Relaxed structures from a DFT study of B substituting for Si at the Σ11 (113)[1-10] symmetric tilt grain boundary in fluorite NiSi2

They can include metastable forms and reference structures, such as a clean host or a free molecule. Learned potentials proposed many of the starting structures, and made any amorphous part.

A periodic cell (BNi42Si83), relaxed in r2SCAN with the first 21 atoms held:
126
Lattice="5.7128 -6.3158 0 5.7128 6.3158 0 0 0 23.3645" pbc="T T T"
Si 3.197 -3.366 0
Si 7.006 -3.366 0
Si 5.135 -1.866 0
Si 8.944 -1.866 0
Ni 1.745 0.496 0
Ni 5.553 0.496 0
Ni 9.362 0.496 0
Si 5.102 2.95 0
Si 7.039 4.45 0
Si 3.672 -0.09 1.33
Si 7.48 -0.09 1.33
Si 11.289 -0.09 1.33
Ni 3.865 -2.356 1.942
Ni 7.674 -2.356 1.942
Ni 5.769 3.96 1.942
Ni 3.865 -2.356 21.422
Ni 7.674 -2.356 21.422
Ni 5.769 3.96 21.422
Si 3.672 -0.09 22.034
Si 7.48 -0.09 22.034
Si 11.289 -0.09 22.034
Si 1.863 1.623 2.094
Si 5.671 1.623 2.094
Si 9.48 1.623 2.096
Si 5.741 -2.882 3.068
Si 3.837 3.434 3.069
Si 7.645 3.434 3.068
Ni 5.692 -5.234 3.358
Ni 3.786 1.082 3.355
Ni 7.594 1.08 3.355
Si 3.81 -1.189 3.87
Si 7.619 -1.191 3.873
Si 5.714 5.126 3.872
Si 1.89 0.533 4.583
Si 5.696 0.532 4.581
Si 9.505 0.528 4.581
Ni 1.911 -1.722 5.152
Ni 5.719 -1.722 5.151
Ni 9.529 -1.722 5.154
Si 5.7 -4.032 5.367
Si 3.794 2.284 5.365
Si 7.599 2.283 5.363
Si 3.814 -2.293 6.34
Si 7.626 -2.294 6.346
Si 5.716 4.023 6.343
Ni 9.504 1.708 6.548
Ni 1.894 1.715 6.557
Ni 5.695 1.713 6.556
Si 1.907 -0.537 7.127
Si 5.722 -0.543 7.129
Si 9.526 -0.554 7.152
Si 5.702 -5.141 7.828
Si 7.608 1.173 7.831
Si 3.8 1.189 7.854
Ni 3.816 -1.087 8.345
Ni 7.635 -1.102 8.343
Ni 5.718 5.221 8.341
Si 3.768 -3.441 8.628
Si 5.664 2.888 8.647
Si 7.612 -3.449 8.666
Si 1.909 -1.628 9.591
Si 5.748 -1.647 9.586
Ni 5.642 -3.972 9.736
Si 9.568 -1.668 9.734
Ni 7.545 2.359 9.739
Ni 3.784 2.315 9.825
Si 7.721 0.078 10.342
Si 3.916 0.033 10.389
Si 0.063 0.07 10.375
Si 4.342 -4.378 11.683
Si 6.315 -2.962 11.683
Ni 5.861 -0.605 11.683
Ni 2.012 -0.496 11.684
Ni 9.574 -0.32 11.684
Si 6.361 1.774 11.683
Si 2.451 1.876 11.684
B 4.484 2.342 11.683
Si 8.177 3.415 11.683
Si 3.915 0.032 12.98
Si 0.062 0.068 12.995
Si 7.719 0.077 13.026
Ni 3.784 2.313 13.541
Ni 5.642 -3.975 13.631
Si 9.569 -1.671 13.633
Ni 7.544 2.356 13.628
Si 1.909 -1.631 13.776
Si 5.748 -1.65 13.78
Si 7.611 -3.452 14.701
Si 3.767 -3.443 14.738
Si 5.663 2.887 14.719
Ni 3.816 -1.091 15.021
Ni 7.635 -1.105 15.022
Ni 5.718 5.218 15.026
Si 5.703 -5.144 15.539
Si 3.801 1.185 15.512
Si 7.608 1.17 15.535
Si 9.525 -0.555 16.214
Si 1.906 -0.537 16.239
Si 5.722 -0.545 16.237
Ni 1.894 1.713 16.809
Ni 5.694 1.711 16.809
Ni 9.503 1.706 16.818
Si 3.815 -2.297 17.026
Si 7.627 -2.297 17.02
Si 5.717 4.02 17.023
Si 5.699 -4.033 17.997
Si 3.794 2.284 18
Si 7.599 2.283 18.001
Ni 1.911 -1.722 18.213
Ni 5.719 -1.723 18.214
Ni 9.53 -1.723 18.211
Si 1.89 0.531 18.783
Si 5.696 0.53 18.784
Si 9.505 0.526 18.784
Si 3.809 -1.188 19.494
Si 7.619 -1.19 19.491
Si 5.713 5.127 19.492
Ni 5.691 -5.234 20.008
Ni 3.785 1.082 20.01
Ni 7.593 1.081 20.01
Si 5.741 -2.883 20.296
Si 3.837 3.433 20.295
Si 7.645 3.433 20.296
Si 1.862 1.624 21.27
Si 5.669 1.624 21.27
Si 9.479 1.624 21.268

A periodic cell (BNi42Si83), relaxed in r2SCAN with the first 21 atoms held:
126
Lattice="5.7128 -6.3158 0 5.7128 6.3158 0 0 0 23.3645" pbc="T T T"
Si 3.197 -3.366 0
Si 7.006 -3.366 0
Si 5.135 -1.866 0
Si 8.944 -1.866 0
Ni 1.745 0.496 0
Ni 5.553 0.496 0
Ni 9.362 0.496 0
Si 5.102 2.95 0
Si 7.039 4.45 0
Si 3.672 -0.09 1.33
Si 7.48 -0.09 1.33
Si 11.289 -0.09 1.33
Ni 3.865 -2.356 1.942
Ni 7.674 -2.356 1.942
Ni 5.769 3.96 1.942
Ni 3.865 -2.356 21.422
Ni 7.674 -2.356 21.422
Ni 5.769 3.96 21.422
Si 3.672 -0.09 22.034
Si 7.48 -0.09 22.034
Si 11.289 -0.09 22.034
Si 1.862 1.624 2.091
Si 5.669 1.623 2.09
Si 9.48 1.624 2.091
Si 5.742 -2.875 3.068
Si 3.836 3.443 3.066
Si 7.646 3.442 3.065
Ni 7.594 1.087 3.349
Ni 5.691 -5.228 3.354
Ni 3.783 1.089 3.353
Si 3.808 -1.181 3.864
Si 7.614 -1.183 3.868
Si 5.71 5.136 3.863
Si 1.888 0.544 4.579
Si 5.696 0.539 4.57
Si 9.504 0.539 4.577
Ni 1.911 -1.707 5.149
Ni 5.714 -1.71 5.149
Ni 9.52 -1.708 5.152
Si 5.699 -4.022 5.362
Si 3.787 2.295 5.356
Si 7.605 2.294 5.351
Si 3.812 -2.284 6.338
Si 5.713 4.056 6.314
Si 7.621 -2.278 6.351
Ni 5.697 1.732 6.536
Ni 9.507 1.718 6.542
Ni 1.888 1.731 6.554
Si 1.901 -0.522 7.125
Si 5.72 -0.528 7.121
Si 9.516 -0.54 7.155
Si 5.698 -5.114 7.835
Si 3.791 1.187 7.802
Si 7.611 1.178 7.795
Ni 3.815 -1.074 8.341
Ni 5.712 5.254 8.342
Ni 7.623 -1.084 8.354
Si 3.766 -3.427 8.625
Si 5.639 2.953 8.568
Si 7.61 -3.434 8.673
Si 1.903 -1.599 9.604
Si 5.737 -1.627 9.603
Ni 5.639 -3.941 9.749
Si 9.543 -1.643 9.744
Ni 7.503 2.393 9.678
Ni 3.827 2.311 9.76
Si 5.767 -6.21 10.389
Si 3.857 0.04 10.37
Si 7.689 0.13 10.358
Si 5.719 1.824 10.918
Si 4.313 -4.349 11.695
Si 6.328 -2.95 11.69
Ni 1.999 -0.484 11.69
Ni 5.809 -0.51 11.698
Ni 9.544 -0.297 11.699
Si 2.601 2.031 11.691
Si 8.047 3.311 11.688
B 5.721 1.651 12.861
Si 5.774 -6.22 12.994
Si 3.902 0.054 13.012
Si 7.649 0.13 13.034
Ni 5.644 -3.955 13.629
Si 9.539 -1.672 13.63
Ni 3.844 2.268 13.611
Ni 7.494 2.338 13.696
Si 1.897 -1.641 13.756
Si 5.736 -1.645 13.78
Si 3.755 -3.455 14.738
Si 7.627 -3.459 14.691
Si 5.641 2.916 14.739
Ni 3.804 -1.101 15.022
Ni 7.628 -1.114 15.023
Ni 5.716 5.221 15.02
Si 5.702 -5.141 15.534
Si 7.628 1.146 15.589
Si 3.78 1.158 15.573
Si 5.719 -0.551 16.241
Si 9.525 -0.565 16.21
Si 1.897 -0.546 16.241
Ni 1.885 1.707 16.817
Ni 5.697 1.715 16.801
Ni 9.516 1.695 16.831
Si 3.811 -2.307 17.027
Si 7.621 -2.302 17.021
Si 5.715 4.032 17.039
Si 5.701 -4.033 18.004
Si 3.79 2.281 18.001
Si 7.603 2.278 18.005
Ni 1.911 -1.726 18.218
Ni 5.713 -1.722 18.216
Ni 9.524 -1.725 18.213
Si 1.889 0.526 18.79
Si 5.697 0.528 18.786
Si 9.509 0.521 18.794
Si 3.807 -1.189 19.498
Si 7.616 -1.192 19.492
Si 5.71 5.126 19.497
Ni 5.694 -5.235 20.013
Ni 3.787 1.083 20.008
Ni 7.593 1.079 20.011
Si 5.741 -2.883 20.297
Si 3.836 3.434 20.298
Si 7.646 3.432 20.3
Si 1.863 1.624 21.271
Si 5.669 1.622 21.273
Si 9.479 1.623 21.269

A slab (BNi42Si83), relaxed in r2SCAN with the first 21 atoms held:
126
Lattice="5.7128 -6.3158 0 5.7128 6.3158 0 0 0 35.05" pbc="T T F"
Ni 3.911 -2.376 16.39
Ni 7.72 -2.376 16.39
Ni 5.816 3.94 16.39
Si 3.719 -0.104 16.989
Si 7.528 -0.104 16.989
Si 5.624 6.212 16.989
Si 3.239 -3.394 18.323
Si 7.047 -3.394 18.323
Si 5.179 -1.893 18.329
Si 8.988 -1.893 18.329
Ni 1.791 0.472 18.328
Ni 5.599 0.472 18.328
Ni 9.408 0.472 18.328
Si 5.143 2.922 18.323
Si 7.084 4.423 18.329
Si 3.718 -0.099 19.673
Si 7.527 -0.099 19.673
Si 5.623 6.217 19.673
Ni 3.9 -2.373 20.252
Ni 7.709 -2.373 20.252
Ni 5.804 3.943 20.252
Si 3.77 3.438 6.517
Si 7.725 3.438 6.522
Ni 2 -0.567 6.915
Ni 9.498 -0.568 6.914
Ni 5.754 -0.259 6.988
Si 5.747 1.993 7.025
Si 2.035 1.776 7.213
Si 9.464 1.777 7.211
Si 5.749 -6.266 7.853
Si 3.835 0.089 8.002
Si 7.67 0.088 8.007
Ni 5.749 -3.99 8.445
Ni 3.881 2.347 8.644
Ni 7.619 2.345 8.646
Si 5.752 -1.69 8.726
Si 1.947 -1.687 8.829
Si 9.554 -1.686 8.829
Si 3.881 -3.41 9.643
Si 7.617 -3.409 9.644
Si 5.749 2.922 9.742
Ni 5.752 5.249 10.024
Ni 3.85 -1.118 10.06
Ni 7.655 -1.119 10.063
Si 5.744 -5.123 10.428
Si 3.854 1.149 10.522
Si 7.633 1.147 10.524
Si 1.941 -0.553 11.229
Si 5.752 -0.576 11.224
Si 9.563 -0.552 11.231
Ni 1.922 1.723 11.72
Ni 9.563 1.724 11.72
Ni 5.741 1.706 11.786
Si 3.856 -2.297 12.036
Si 7.657 -2.298 12.038
Si 5.755 4.029 12.027
Si 5.742 -4.035 12.947
Si 3.827 2.281 12.954
Si 7.657 2.281 12.954
Ni 1.944 -1.729 13.211
Ni 5.756 -1.731 13.224
Ni 9.569 -1.729 13.214
Si 1.927 0.531 13.718
Si 9.557 0.531 13.719
Si 5.741 0.521 13.75
Si 3.845 -1.2 14.476
Si 7.659 -1.199 14.476
Si 5.752 5.117 14.48
Ni 5.736 -5.241 14.954
Ni 3.82 1.074 14.958
Ni 7.65 1.074 14.959
Si 5.788 -2.899 15.275
Si 3.883 3.422 15.271
Si 7.692 3.422 15.269
Si 1.903 1.606 16.233
Si 5.715 1.607 16.226
Si 9.527 1.607 16.233
Si 1.898 1.612 20.42
Si 5.704 1.61 20.423
Si 9.518 1.61 20.424
Si 5.771 -2.893 21.37
Si 3.877 3.425 21.369
Si 7.677 3.426 21.396
Ni 5.733 -5.231 21.699
Ni 3.817 1.084 21.697
Ni 7.631 1.084 21.7
Si 3.818 -1.194 22.171
Si 7.644 -1.191 22.164
Si 5.758 5.121 22.169
Si 1.925 0.522 22.934
Si 5.728 0.541 22.928
Si 9.547 0.542 22.929
Ni 5.709 -1.72 23.41
Ni 9.585 -1.721 23.409
Ni 1.934 -1.73 23.471
Si 5.726 -4.023 23.699
Si 3.831 2.292 23.697
Si 7.635 2.282 23.714
Si 7.647 -2.303 24.502
Si 3.842 -2.28 24.665
Si 5.737 4.033 24.665
Ni 1.923 1.73 24.903
Ni 5.724 1.743 24.913
Ni 9.546 1.744 24.914
Si 5.695 -0.542 25.404
Si 9.596 -0.543 25.402
Si 1.931 -0.548 25.45
Si 5.718 -5.155 26.154
Si 3.843 1.164 26.155
Si 7.636 1.166 26.152
Ni 7.647 -1.1 26.382
Ni 3.836 -1.088 26.645
Ni 5.739 5.223 26.647
Si 7.641 -3.286 26.912
Si 3.847 -3.427 27.074
Si 5.719 2.886 27.075
Si 1.929 -1.784 27.935
Si 5.844 -1.619 27.854
Si 9.438 -1.622 27.858
Ni 5.837 -3.943 28.038
Ni 3.729 2.367 28.045
Ni 7.641 2.252 28.082
Si 7.642 -0.033 28.533
B 1.924 1.65 28.514
Si 0.543 0.172 28.617
Si 3.303 0.167 28.618

A slab (BNi42Si83), relaxed in r2SCAN with the first 21 atoms held:
126
Lattice="5.7128 -6.3158 0 5.7128 6.3158 0 0 0 35.05" pbc="T T F"
Ni 3.911 -2.376 16.39
Ni 7.72 -2.376 16.39
Ni 5.816 3.94 16.39
Si 3.719 -0.104 16.989
Si 7.528 -0.104 16.989
Si 5.624 6.212 16.989
Si 3.239 -3.394 18.323
Si 7.047 -3.394 18.323
Si 5.179 -1.893 18.329
Si 8.988 -1.893 18.329
Ni 1.791 0.472 18.328
Ni 5.599 0.472 18.328
Ni 9.408 0.472 18.328
Si 5.143 2.922 18.323
Si 7.084 4.423 18.329
Si 3.718 -0.099 19.673
Si 7.527 -0.099 19.673
Si 5.623 6.217 19.673
Ni 3.9 -2.373 20.252
Ni 7.709 -2.373 20.252
Ni 5.804 3.943 20.252
Si 5.751 -2.814 6.496
Si 3.846 3.501 6.496
Si 7.655 3.501 6.497
Ni 1.943 -0.482 6.909
Ni 5.751 -0.482 6.909
Ni 9.56 -0.482 6.909
Si 1.937 1.875 7.084
Si 5.745 1.875 7.084
Si 9.554 1.875 7.084
Si 5.752 -6.229 7.939
Si 3.848 0.087 7.939
Si 7.656 0.087 7.939
Ni 5.747 -3.957 8.575
Ni 3.842 2.359 8.575
Ni 7.651 2.359 8.576
Si 1.94 -1.66 8.811
Si 5.749 -1.659 8.81
Si 9.557 -1.66 8.81
Si 3.843 -3.405 9.695
Si 7.651 -3.405 9.695
Si 5.747 2.911 9.695
Ni 3.846 -1.089 10.037
Ni 7.654 -1.089 10.037
Ni 5.75 5.227 10.037
Si 5.742 -5.142 10.489
Si 3.838 1.174 10.489
Si 7.646 1.174 10.489
Si 1.941 -0.551 11.232
Si 5.75 -0.551 11.232
Si 9.558 -0.551 11.232
Ni 1.931 1.725 11.746
Ni 5.739 1.724 11.746
Ni 9.549 1.724 11.746
Si 3.85 -2.285 12.031
Si 7.659 -2.285 12.031
Si 5.755 4.03 12.031
Si 5.74 -4.032 12.957
Si 3.836 2.284 12.957
Si 7.644 2.284 12.956
Ni 1.946 -1.725 13.212
Ni 5.754 -1.725 13.212
Ni 9.563 -1.725 13.213
Si 1.932 0.533 13.733
Si 5.74 0.533 13.733
Si 9.55 0.533 13.733
Si 3.846 -1.197 14.479
Si 7.655 -1.197 14.479
Si 5.751 5.119 14.479
Ni 5.735 -5.239 14.96
Ni 3.83 1.076 14.96
Ni 7.639 1.075 14.957
Si 5.787 -2.893 15.27
Si 3.884 3.423 15.27
Si 7.691 3.421 15.269
Si 1.905 1.608 16.233
Si 5.715 1.607 16.232
Si 9.521 1.607 16.232
Si 1.899 1.617 20.425
Si 5.711 1.613 20.425
Si 9.508 1.611 20.424
Si 5.775 -2.888 21.382
Si 3.871 3.428 21.381
Si 7.677 3.421 21.399
Ni 5.72 -5.229 21.677
Ni 3.826 1.086 21.679
Ni 7.63 1.08 21.706
Si 3.824 -1.193 22.175
Si 7.644 -1.198 22.184
Si 5.749 5.123 22.173
Si 1.922 0.509 22.883
Si 5.724 0.557 22.942
Si 9.547 0.557 22.943
Ni 5.725 -1.713 23.41
Ni 9.567 -1.712 23.408
Ni 1.933 -1.738 23.452
Si 5.748 -4.017 23.703
Si 3.81 2.3 23.703
Si 7.635 2.29 23.726
Si 7.645 -2.34 24.593
Si 3.854 -2.257 24.673
Si 5.722 4.056 24.669
Ni 1.922 1.649 24.821
Ni 5.702 1.778 24.917
Ni 9.567 1.78 24.919
Si 5.705 -0.496 25.383
Si 9.587 -0.497 25.381
Si 1.934 -0.588 25.455
Si 7.634 1.237 26.12
Si 5.78 -5.124 26.158
Si 3.78 1.191 26.158
Ni 7.647 -1.013 26.391
Ni 3.895 -1.089 26.646
Ni 5.685 5.229 26.639
Si 4.007 -3.426 27.134
Si 5.574 2.892 27.129
B 7.647 -2.715 27.393
Si 1.928 -1.625 27.903
Si 5.867 -1.527 27.882
Si 9.426 -1.525 27.882
Ni 6.181 -3.859 27.96
Ni 7.644 2.399 27.997
Ni 3.403 2.46 27.96
Si 7.649 0.138 28.503
Si 0.402 0.24 28.579
Si 3.462 0.246 28.575

A slab (BNi42Si83), relaxed in r2SCAN with the first 21 atoms held:
126
Lattice="5.7128 -6.3158 0 5.7128 6.3158 0 0 0 35.05" pbc="T T F"
Ni 3.911 -2.376 16.39
Ni 7.72 -2.376 16.39
Ni 5.816 3.94 16.39
Si 3.719 -0.104 16.989
Si 7.528 -0.104 16.989
Si 5.624 6.212 16.989
Si 3.239 -3.394 18.323
Si 7.047 -3.394 18.323
Si 5.179 -1.893 18.329
Si 8.988 -1.893 18.329
Ni 1.791 0.472 18.328
Ni 5.599 0.472 18.328
Ni 9.408 0.472 18.328
Si 5.143 2.922 18.323
Si 7.084 4.423 18.329
Si 3.718 -0.099 19.673
Si 7.527 -0.099 19.673
Si 5.623 6.217 19.673
Ni 3.9 -2.373 20.252
Ni 7.709 -2.373 20.252
Ni 5.804 3.943 20.252
Si 5.751 -2.814 6.495
Si 3.846 3.501 6.495
Si 7.655 3.502 6.495
Ni 1.943 -0.482 6.907
Ni 5.751 -0.482 6.907
Ni 9.56 -0.482 6.907
Si 1.937 1.876 7.083
Si 5.746 1.876 7.083
Si 9.554 1.875 7.083
Si 5.752 -6.229 7.937
Si 3.848 0.087 7.937
Si 7.656 0.087 7.937
Ni 5.747 -3.957 8.574
Ni 3.843 2.359 8.575
Ni 7.651 2.359 8.574
Si 1.941 -1.659 8.81
Si 5.749 -1.659 8.81
Si 9.558 -1.659 8.809
Si 3.843 -3.404 9.694
Si 7.651 -3.404 9.694
Si 5.747 2.911 9.694
Ni 3.846 -1.089 10.036
Ni 7.655 -1.089 10.036
Ni 5.75 5.227 10.036
Si 5.743 -5.142 10.488
Si 3.838 1.174 10.488
Si 7.647 1.174 10.488
Si 1.941 -0.55 11.231
Si 5.75 -0.551 11.231
Si 9.559 -0.551 11.231
Ni 1.932 1.725 11.746
Ni 5.74 1.725 11.744
Ni 9.549 1.725 11.744
Si 3.85 -2.285 12.03
Si 7.659 -2.285 12.03
Si 5.755 4.031 12.03
Si 5.74 -4.031 12.957
Si 3.836 2.285 12.956
Si 7.645 2.285 12.955
Ni 1.946 -1.724 13.212
Ni 5.754 -1.724 13.212
Ni 9.563 -1.724 13.212
Si 1.932 0.533 13.733
Si 5.741 0.533 13.732
Si 9.55 0.533 13.731
Si 3.847 -1.197 14.479
Si 7.656 -1.197 14.478
Si 5.751 5.119 14.479
Ni 5.734 -5.24 14.96
Ni 3.831 1.077 14.96
Ni 7.639 1.076 14.955
Si 5.787 -2.892 15.27
Si 3.883 3.424 15.27
Si 7.692 3.423 15.269
Si 1.905 1.607 16.232
Si 5.716 1.607 16.232
Si 9.52 1.606 16.232
Si 1.896 1.612 20.416
Si 5.719 1.611 20.42
Si 9.498 1.608 20.421
Si 5.772 -2.873 21.389
Si 3.874 3.442 21.389
Si 7.679 3.415 21.387
Ni 5.706 -5.225 21.665
Ni 3.835 1.091 21.665
Ni 7.63 1.078 21.716
Si 3.844 -1.187 22.173
Si 7.643 -1.196 22.184
Si 5.726 5.129 22.174
Si 1.921 0.528 22.86
Si 5.727 0.552 22.95
Si 9.545 0.551 22.951
Ni 1.931 -1.721 23.4
Ni 5.736 -1.707 23.457
Ni 9.553 -1.708 23.458
Si 5.69 -4.02 23.665
Si 3.861 2.294 23.666
Si 7.633 2.31 23.727
Si 3.819 -2.252 24.66
Si 7.645 -2.282 24.654
Si 5.757 4.064 24.662
Ni 1.918 1.749 24.764
Ni 5.739 1.751 24.95
Ni 9.527 1.752 24.948
Si 1.932 -0.504 25.346
Si 5.792 -0.547 25.468
Si 9.5 -0.543 25.466
Si 5.808 -4.984 26.124
Si 3.744 1.329 26.12
Si 7.637 1.107 26.184
B 7.637 -3.519 26.521
Ni 3.827 -0.933 26.528
Ni 5.75 5.385 26.53
Ni 7.647 -1.345 26.728
Si 3.979 -3.256 27.133
Si 5.594 3.06 27.134
Ni 6.139 -3.611 27.848
Ni 3.427 2.709 27.842
Si 1.928 -1.484 27.888
Ni 7.642 2.487 27.926
Si 5.624 -1.316 28.028
Si 9.661 -1.313 28.03
Si 5.906 -5.969 28.509
Si 3.67 0.347 28.506
Si 7.646 0.258 28.552
